Relaxed structures from a DFT study of Rh substituting for Al at the asymmetric 52.2° grain boundary (3 -4 0)/(2 -11 10) (Σ75) in CsCl-type RhAl

They can include metastable forms and reference structures, such as a clean host or a free molecule. Learned potentials proposed many of the starting structures, and made any amorphous part.

A form of the boundary (Al141Rh173), relaxed in r2SCAN:
314
Lattice="8.9356 0 -0.0047 -2.9785 14.8927 0.0027 -5.6655 6.8099 31.953" pbc="T T T"
Rh 0 0 0
Rh 2.977 0.001 0.003
Rh 5.942 0.001 -0.004
Al -1.479 12.823 0.306
Al 1.5 12.823 0.311
Al 4.484 12.821 0.305
Rh 0.012 10.724 0.594
Rh 2.992 10.726 0.589
Rh 5.971 10.725 0.589
Al -1.487 8.632 0.899
Al 1.494 8.629 0.896
Al 4.468 8.631 0.896
Rh 2.968 6.549 1.186
Rh -0.01 6.552 1.185
Rh 5.948 6.557 1.176
Al 1.472 4.463 1.483
Al 4.447 4.466 1.476
Al 7.429 4.465 1.483
Rh -0.011 2.371 1.773
Rh 2.965 2.368 1.764
Rh 5.945 2.37 1.758
Al -1.489 15.188 2.147
Al 1.506 15.184 2.134
Al 4.473 15.185 2.136
Rh 0.019 13.108 2.38
Rh 3.002 13.098 2.373
Rh 5.979 13.104 2.374
Al -1.47 11.013 2.671
Al 1.508 11.007 2.662
Al 4.491 11.006 2.663
Rh 0 8.927 2.966
Rh 2.975 8.921 2.955
Rh 5.958 8.932 2.96
Al 1.461 6.849 3.312
Al -1.513 6.852 3.31
Al 4.452 6.851 3.311
Rh 2.947 4.75 3.524
Rh -0.025 4.761 3.519
Rh 5.92 4.772 3.497
Al 7.416 2.638 3.846
Al 4.435 2.651 3.828
Al 1.482 2.648 3.867
Rh -2.965 15.473 4.222
Rh 0.019 15.487 4.201
Rh 2.99 15.478 4.21
Al -1.438 13.423 4.524
Al 1.545 13.413 4.497
Al 4.519 13.424 4.502
Rh 0.047 11.311 4.692
Rh 3.015 11.262 4.68
Rh 5.99 11.309 4.687
Al -1.474 9.192 5.108
Al 1.472 9.174 5.134
Al 4.443 9.184 5.105
Rh 2.94 7.119 5.323
Rh -0.048 7.122 5.366
Rh 5.922 7.147 5.352
Al 1.418 5.048 5.622
Al -1.576 5.077 5.609
Al 4.394 5.055 5.66
Rh -0.054 2.938 5.819
Rh 5.874 3.009 5.78
Rh 2.96 2.956 5.887
Rh 3.083 13.563 6.515
Rh 0.149 13.716 6.538
Al -1.463 15.745 6.472
Rh -2.892 13.608 6.57
Al 1.619 11.531 6.733
Al -1.37 11.614 6.735
Al 1.759 15.821 6.653
Al 4.531 11.523 6.767
Rh 4.452 15.79 6.819
Rh 5.972 9.535 7.027
Rh 2.956 9.396 7.133
Rh -0.015 9.548 7.107
Rh -0.173 5.268 7.602
Rh 2.839 5.441 7.63
Rh 5.833 5.352 7.601
Al 4.515 7.499 7.639
Al 1.163 7.427 7.73
Al 7.192 3.186 7.798
Al 1.402 3.338 7.789
Rh -1.603 7.55 7.976
Rh 4.398 3.088 8.252
Rh 0.229 11.768 8.644
Rh -2.771 11.594 8.73
Rh 3.122 11.641 8.703
Al -1.338 13.711 8.736
Rh 0.339 15.623 8.75
Rh -2.6 15.946 8.735
Al 2.066 13.887 8.859
Rh 4.678 13.849 8.96
Rh 3.434 16.266 9.27
Rh 2.777 7.724 9.531
Rh -0.304 3.449 9.66
Al -2.258 9.24 9.79
Rh 2.295 2.888 9.909
Al 3.738 5.078 9.861
Al -1.266 6.137 9.922
Rh 6.083 4.176 9.958
Rh 1.188 5.606 10.002
Rh 5.328 7.074 10.09
Rh 0.116 8.423 10.161
Rh 4.214 9.858 10.446
Al 1.616 10.48 10.415
Rh 0.474 13.463 10.697
Rh -0.993 11.218 10.857
Al -3.515 11.988 10.947
Rh 3.059 12.736 11.094
Rh -2.099 14.006 11.151
Al -4.424 14.841 11.187
Al -0.367 15.866 11.333
Rh 2.078 15.436 11.461
Al 6.659 2.532 11.621
Rh -2.764 16.758 11.652
Rh 4.163 3.303 11.821
Al 1.639 4.039 11.91
Rh -0.833 4.691 12.008
Al 5.625 5.414 12.022
Rh 3.159 6.141 12.082
Al 0.661 6.828 12.085
Rh -1.81 7.496 12.283
Al 4.628 8.197 12.27
Rh 2.132 8.869 12.385
Al -0.348 9.545 12.494
Rh -2.866 10.247 12.74
Al 3.583 10.919 12.732
Rh 1.103 11.658 12.868
Al -1.377 12.366 12.992
Rh -3.894 13.046 13.207
Al 2.546 13.753 13.253
Rh 0.09 14.405 13.367
Al -2.364 15.082 13.454
Rh -4.837 15.814 13.578
Al 1.609 16.509 13.622
Al -0.342 2.989 13.823
Rh -0.847 17.191 13.755
Rh 6.123 3.705 13.936
Al 3.628 4.411 13.955
Rh 1.146 5.126 14.111
Al -1.336 5.823 14.159
Rh 5.115 6.506 14.262
Al 2.628 7.213 14.316
Rh 0.157 7.898 14.452
Al -2.333 8.58 14.54
Rh 4.099 9.268 14.651
Al 1.622 9.976 14.694
Rh -0.858 10.652 14.887
Al -3.343 11.338 14.983
Rh 3.1 12.034 15.107
Al 0.618 12.71 15.185
Rh -1.864 13.408 15.344
Al -4.346 14.115 15.441
Rh 2.106 14.813 15.533
Al -0.373 15.49 15.597
Rh -2.855 16.197 15.727
Al -5.331 16.904 15.81
Rh 1.123 17.6 15.882
Al 1.627 3.406 15.975
Rh -0.848 4.105 16.072
Al 5.606 4.801 16.144
Rh 3.129 5.508 16.227
Al 0.648 6.215 16.357
Rh -1.831 6.892 16.421
Al 4.621 7.59 16.514
Rh 2.139 8.297 16.61
Al -0.343 8.995 16.769
Rh -2.826 9.671 16.847
Al 3.618 10.367 16.971
Rh 1.133 11.053 17.068
Al -1.348 11.729 17.26
Rh -3.824 12.437 17.303
Al 2.608 13.125 17.414
Rh 0.118 13.807 17.503
Al -2.354 14.492 17.638
Rh -4.84 15.199 17.692
Al 1.611 15.882 17.795
Rh -0.872 16.579 17.843
Al -3.353 17.294 17.999
Rh -5.848 18 18.019
Al 0.616 18.716 18.131
Rh 1.122 4.514 18.199
Al -1.335 5.196 18.332
Rh 5.112 5.891 18.376
Al 2.639 6.623 18.5
Rh 0.185 7.3 18.587
Al -2.271 7.951 18.701
Rh 4.169 8.659 18.748
Al 1.651 9.339 18.962
Rh -0.828 10.046 19.086
Al -3.309 10.786 19.223
Rh 3.14 11.458 19.215
Al 0.623 12.16 19.46
Rh -1.857 12.836 19.569
Al -4.354 13.508 19.684
Rh 2.085 14.209 19.672
Al -0.386 14.877 19.869
Rh -2.885 15.564 19.873
Al -5.35 16.291 19.932
Rh 1.108 17.014 19.946
Al -1.364 17.666 20.044
Rh -3.888 18.402 20.133
Rh 3.039 4.946 20.302
Al -6.384 19.173 20.333
Rh -1.803 6.269 20.494
Al 0.642 5.839 20.622
Al 4.699 6.863 20.767
Rh 2.374 7.699 20.803
Rh -2.784 8.969 20.86
Al 3.79 9.717 21.007
Rh 1.268 10.487 21.097
Rh -0.199 8.242 21.258
Al -1.341 11.225 21.539
Rh -3.939 11.847 21.508
Rh 0.158 13.282 21.794
Rh -5.053 14.631 21.865
Al 1.54 15.568 22.032
Rh -0.913 16.099 21.953
Rh -5.808 17.529 21.996
Rh -2.021 18.817 22.045
Al -3.464 16.627 22.093
Al 2.533 12.465 22.164
Rh 0.579 18.256 22.295
Rh -2.502 13.981 22.423
Rh -3.159 5.438 22.684
Rh -4.403 7.856 22.994
Al -1.792 7.817 23.096
Rh 2.875 5.759 23.22
Rh -0.064 6.082 23.204
Al 1.612 7.994 23.219
Rh 3.046 10.111 23.225
Rh 0.046 9.937 23.311
Rh -2.848 10.064 23.251
Rh -4.123 18.617 23.703
Rh 1.877 14.155 23.978
Al -0.888 14.278 24.224
Al -1.128 18.367 24.165
Al -6.917 18.519 24.157
Al -4.24 14.206 24.315
Rh -2.564 16.264 24.325
Rh -5.558 16.353 24.353
Rh 0.448 16.437 24.352
Rh 0.29 12.157 24.847
Rh -2.682 12.309 24.821
Rh -5.697 12.17 24.927
Rh -4.177 5.915 25.135
Al 1.645 10.091 25.219
Al -4.256 10.182 25.187
Al -1.345 10.174 25.221
Al -1.484 5.884 25.301
Rh 0.125 7.988 25.417
Rh -2.808 8.142 25.439
Rh 3.167 8.097 25.384
Al 1.738 5.96 25.483
Rh -2.686 18.749 26.067
Rh 0.329 18.767 26.135
Rh -5.599 18.696 26.174
Al -4.119 16.65 26.294
Al 1.85 16.628 26.345
Al -1.143 16.657 26.332
Rh -5.647 14.558 26.603
Rh -2.665 14.586 26.631
Rh 0.323 14.583 26.588
Al -4.168 12.521 26.849
Al -1.198 12.531 26.82
Al 1.749 12.513 26.846
Rh -5.715 10.396 27.267
Rh -2.74 10.443 27.274
Rh 0.228 10.394 27.262
Al 1.712 8.281 27.431
Al -4.244 8.281 27.452
Al -1.27 8.292 27.458
Rh -2.715 6.227 27.744
Rh 3.24 6.232 27.732
Rh 0.256 6.218 27.753
Al -7.141 19.067 28.109
Al -4.161 19.054 28.127
Al -1.208 19.057 28.087
Rh 0.3 16.944 28.435
Rh -2.673 16.955 28.431
Rh -5.645 16.933 28.457
Al -4.177 14.854 28.643
Al -1.186 14.856 28.642
Al 1.788 14.853 28.644
Rh -5.683 12.773 28.995
Rh -2.7 12.784 29
Rh 0.275 12.778 28.988
Al -4.216 10.699 29.291
Al -1.233 10.698 29.293
Al 1.745 10.692 29.283
Rh -5.704 8.601 29.58
Rh -2.727 8.607 29.581
Rh 0.256 8.597 29.574
Al -4.198 6.52 29.819
Al -1.231 6.521 29.821
Al 1.764 6.517 29.807
Rh -5.67 19.335 30.196
Rh -2.69 19.337 30.191
Rh 0.285 19.334 30.182
Al -7.155 17.24 30.471
Al -4.173 17.239 30.478
Al -1.197 17.242 30.471
Rh -5.673 15.148 30.778
Rh -2.693 15.156 30.768
Rh 0.284 15.153 30.77
Al -4.194 13.074 31.058
Al -1.219 13.075 31.058
Al 1.762 13.073 31.055
Rh -5.697 10.98 31.366
Rh -2.717 10.979 31.365
Rh 0.263 10.981 31.36
Al -4.209 8.884 31.649
Al -1.225 8.882 31.643
Al 1.754 8.882 31.648

A form of the boundary (Al143Rh175), relaxed in r2SCAN:
318
Lattice="8.9356 0 0.0005 -2.9785 14.8927 -0.0096 -6.0626 6.2609 32.3666" pbc="T T T"
Rh 0 0 0
Rh 5.962 0.003 0
Rh -0.003 14.869 0.004
Al -1.479 12.827 0.285
Al 1.503 12.828 0.287
Al 4.49 12.832 0.29
Rh 0.019 10.734 0.548
Rh 5.979 10.738 0.54
Rh 3 10.743 0.554
Al -1.473 8.634 0.836
Al 1.503 8.635 0.853
Al 4.469 8.638 0.851
Rh -0.006 6.542 1.213
Rh 2.962 6.546 1.2
Rh 5.944 6.549 1.189
Al 1.463 4.451 1.547
Al 4.433 4.454 1.521
Al 7.436 4.453 1.554
Rh -0.015 2.362 1.812
Rh 2.948 2.355 1.783
Rh 5.947 2.356 1.792
Al 1.496 15.175 2.126
Al -1.489 15.184 2.155
Al 4.466 15.192 2.161
Rh -2.955 13.126 2.359
Rh 0.019 13.105 2.364
Rh 2.997 13.124 2.362
Al -1.449 11.035 2.628
Al 1.515 11.034 2.645
Al 4.498 11.039 2.618
Rh 0.017 8.918 2.893
Rh 2.977 8.941 2.882
Rh 5.993 8.93 2.853
Al -1.52 6.819 3.317
Al 4.442 6.823 3.309
Al 1.465 6.811 3.374
Rh 5.909 4.741 3.536
Rh -0.03 4.743 3.627
Rh 2.937 4.74 3.57
Al 4.416 2.629 3.81
Al 7.443 2.65 3.948
Al 1.409 2.684 3.971
Rh 0.005 15.444 4.175
Rh -2.973 15.485 4.224
Rh 2.978 15.473 4.236
Al 4.503 13.426 4.519
Rh 3.042 11.327 4.634
Rh -2.913 11.354 4.629
Al -1.405 13.397 4.598
Al 1.525 13.426 4.553
Rh 0.063 11.308 4.677
Al 4.554 9.223 4.82
Al -1.424 9.215 4.922
Al 1.433 9.198 5.003
Rh 5.918 7.121 5.287
Rh 2.967 7.235 5.287
Rh -0.085 7.118 5.373
Al -1.612 5.016 5.643
Rh 2.993 2.811 5.822
Rh 5.794 2.977 5.803
Al 4.239 5.133 5.814
Rh 1.571 5.119 5.968
Rh -0.113 2.863 6.108
Rh -2.912 13.784 6.548
Al -1.277 15.745 6.49
Rh 3.057 13.537 6.593
Rh 0.163 13.68 6.643
Al 4.32 15.71 6.607
Rh 3.159 9.495 6.729
Rh 5.998 9.453 6.746
Al 1.559 11.464 6.776
Al 4.735 11.629 6.799
Rh -0.029 9.449 7.021
Rh -1.445 11.575 6.987
Rh 1.728 15.905 7.332
Rh 5.779 5.56 7.682
Rh -0.505 5.261 7.785
Al 0.843 7.221 7.805
Al 6.782 3.185 7.936
Al 1.497 3.744 7.924
Rh 4.025 3.611 8.011
Rh 3.105 6.32 8.132
Rh -1.787 7.734 8.366
Al 4.555 8.367 8.485
Rh -2.671 15.845 8.494
Rh 3.272 11.414 8.682
Rh 1.884 9.18 8.868
Al -1.725 13.029 8.888
Rh -2.993 10.699 8.986
Rh 0.566 11.869 8.977
Al 2.189 13.875 8.973
Rh 4.802 13.505 9.149
Rh -0.112 14.828 9.352
Rh 3.808 16.037 9.513
Rh -0.459 3.282 9.625
Al 4.454 1.874 9.667
Rh 2.044 2.527 9.909
Rh 5.868 4.026 10.084
Al 3.442 4.716 10.085
Rh 1.051 5.425 10.141
Al -1.474 5.996 10.117
Rh 4.976 6.764 10.357
Al 2.501 7.453 10.414
Rh -0.043 8.155 10.567
Al -2.476 8.851 10.562
Rh 3.935 9.603 10.766
Al 1.365 10.338 10.882
Rh -1.122 10.993 11.004
Al -3.638 11.771 11.022
Rh 2.847 12.403 11.178
Al 0.365 13.086 11.157
Rh -2.085 13.78 11.336
Al -4.542 14.467 11.395
Rh 1.907 15.119 11.561
Al -0.553 15.776 11.663
Rh -3.023 16.502 11.72
Al 6.451 2.303 11.76
Rh 3.942 3.012 12.013
Al 1.433 3.72 11.982
Rh -1.017 4.415 12.126
Al 5.433 5.112 12.255
Rh 2.957 5.811 12.368
Al 0.454 6.504 12.354
Rh -2.036 7.189 12.527
Al 4.433 7.905 12.569
Rh 1.937 8.585 12.739
Al -0.562 9.282 12.757
Rh -3.051 9.98 12.941
Al 3.404 10.676 12.988
Rh 0.92 11.377 13.156
Al -1.572 12.072 13.167
Rh -4.051 12.767 13.339
Al 2.406 13.451 13.414
Rh -0.07 14.131 13.538
Al -2.552 14.846 13.588
Rh -5.034 15.529 13.725
Al 1.437 16.215 13.809
Rh -1.043 16.919 13.934
Al -0.536 2.709 13.952
Rh 5.924 3.41 14.124
Al 3.433 4.109 14.214
Rh 0.957 4.81 14.303
Al -1.523 5.501 14.369
Rh 4.92 6.203 14.516
Al 2.433 6.902 14.6
Rh -0.046 7.59 14.689
Al -2.531 8.29 14.77
Rh 3.916 8.979 14.904
Al 1.434 9.676 14.991
Rh -1.048 10.372 15.092
Al -3.531 11.062 15.186
Rh 2.921 11.76 15.308
Al 0.434 12.45 15.414
Rh -2.046 13.148 15.49
Al -4.529 13.844 15.596
Rh 1.921 14.536 15.707
Al -0.557 15.231 15.8
Rh -3.038 15.929 15.883
Al -5.519 16.623 15.992
Rh 0.935 17.317 16.102
Al -1.541 18.013 16.176
Rh -1.039 3.816 16.268
Al 5.415 4.51 16.379
Rh 2.934 5.205 16.488
Al 0.454 5.902 16.571
Rh -2.025 6.598 16.663
Al 4.426 7.289 16.775
Rh 1.942 7.985 16.88
Al -0.538 8.683 16.957
Rh -3.025 9.373 17.063
Al 3.427 10.071 17.185
Rh 0.944 10.761 17.278
Al -1.538 11.457 17.38
Rh -4.019 12.154 17.466
Al 2.427 12.844 17.6
Rh -0.058 13.543 17.682
Al -2.536 14.232 17.77
Rh -5.024 14.93 17.854
Al 1.419 15.632 18.001
Rh -1.061 16.323 18.068
Al -3.537 17.024 18.157
Rh -6.027 17.724 18.247
Rh 0.939 4.214 18.437
Al 0.433 18.424 18.418
Al -1.541 4.918 18.561
Rh 4.93 5.604 18.646
Al 2.448 6.287 18.783
Rh -0.034 7.002 18.832
Al -2.51 7.682 18.956
Rh 3.947 8.366 19.032
Al 1.468 9.061 19.203
Rh -1.023 9.756 19.215
Al -3.508 10.457 19.382
Rh 2.947 11.153 19.43
Al 0.458 11.851 19.613
Rh -2.041 12.548 19.631
Al -4.537 13.228 19.801
Rh 1.932 13.944 19.843
Al -0.558 14.629 20.016
Rh -3.061 15.322 20.003
Al -5.537 16.021 20.116
Rh 0.914 16.719 20.245
Al -1.536 17.413 20.388
Rh -4.046 18.121 20.357
Al -6.555 18.83 20.61
Rh 2.919 4.631 20.65
Al 0.45 5.357 20.708
Rh -2.011 6.014 20.81
Al 4.438 6.666 20.976
Rh 1.982 7.353 21.035
Al -0.469 8.047 21.214
Rh -2.95 8.73 21.193
Al 3.534 9.362 21.348
Rh 1.018 10.14 21.366
Al -1.469 10.795 21.489
Rh -4.038 11.53 21.604
Al 2.373 12.282 21.808
Rh -0.061 12.978 21.804
Al -2.605 13.68 21.956
Rh -5.079 14.37 22.014
Rh -1.155 15.708 22.23
Al 1.37 15.137 22.253
Al -3.545 16.417 22.285
Rh -5.972 17.108 22.287
Rh -2.147 18.606 22.462
Rh 0.355 17.852 22.746
Al -4.558 19.259 22.703
Rh -3.912 5.096 22.857
Rh 0.008 6.305 23.018
Rh -4.906 7.628 23.221
Al -2.292 7.258 23.397
Rh -0.669 9.264 23.394
Rh 2.889 10.434 23.384
Al 1.621 8.104 23.482
Rh -1.988 11.953 23.503
Rh -3.376 9.719 23.689
Rh 2.567 5.288 23.877
Al -4.659 12.766 23.886
Rh 1.683 13.399 24.005
Rh -3.208 14.813 24.238
Al -1.601 17.389 24.447
Rh -4.129 17.522 24.359
Al -6.886 17.948 24.434
Al -0.947 13.912 24.566
Rh 0.402 15.872 24.585
Rh -5.882 15.573 24.688
Rh -1.832 5.228 25.038
Rh -0.074 11.684 25.349
Rh 1.341 9.558 25.384
Al -4.839 9.504 25.571
Al -1.662 9.67 25.594
Rh -3.263 11.638 25.642
Rh -6.102 11.68 25.625
Rh -0.266 7.453 25.728
Al -4.424 5.423 25.763
Rh 2.808 7.349 25.822
Rh -3.16 7.596 25.777
Al 1.174 5.388 25.88
Rh 0.01 18.27 26.262
Rh -1.675 16.014 26.403
Rh -3.097 18.322 26.548
Al -4.343 16.001 26.557
Rh -5.898 18.157 26.567
Al 1.508 16.117 26.727
Rh -0.019 14.015 26.997
Rh -3.07 13.898 27.083
Rh -6.022 14.012 27.084
Al -1.537 11.935 27.367
Al 1.32 11.918 27.448
Al -4.657 11.911 27.55
Rh -3.146 9.806 27.737
Rh -0.167 9.825 27.694
Rh 2.809 9.779 27.742
Al -1.629 7.707 27.818
Al 1.301 7.736 27.772
Al -4.607 7.708 27.851
Rh 2.869 5.648 28.147
Rh -3.082 5.661 28.135
Rh -0.108 5.689 28.196
Al -1.513 18.449 28.4
Al -7.547 18.484 28.422
Al -4.52 18.504 28.561
Rh -0.074 16.39 28.743
Rh -6.013 16.393 28.835
Rh -3.041 16.393 28.8
Al -1.569 14.322 28.997
Al -4.546 14.31 29.061
Al 1.416 14.314 29.054
Rh -6.097 12.203 29.518
Rh -3.08 12.192 29.488
Rh -0.121 12.215 29.477
Al -1.619 10.1 29.725
Al 1.345 10.098 29.742
Al -4.602 10.094 29.752
Rh -3.101 8.009 30.009
Rh -0.123 8.029 30.007
Rh 2.852 8.007 30.012
Al -4.57 5.941 30.21
Al 1.385 5.95 30.216
Al -1.599 5.958 30.244
Rh -6.051 18.777 30.578
Rh -3.051 18.778 30.587
Rh -0.088 18.771 30.559
Al -7.54 16.68 30.816
Al -4.537 16.679 30.85
Al -1.567 16.682 30.824
Rh -6.048 14.584 31.181
Rh -3.066 14.587 31.171
Rh -0.097 14.591 31.158
Al -4.573 12.495 31.519
Al -1.607 12.498 31.517
Al 1.369 12.499 31.534
Rh -6.083 10.395 31.831
Rh -3.103 10.39 31.817
Rh -0.122 10.4 31.822
Al -4.594 8.301 32.08
Al -1.606 8.305 32.083
Al 1.375 8.306 32.085
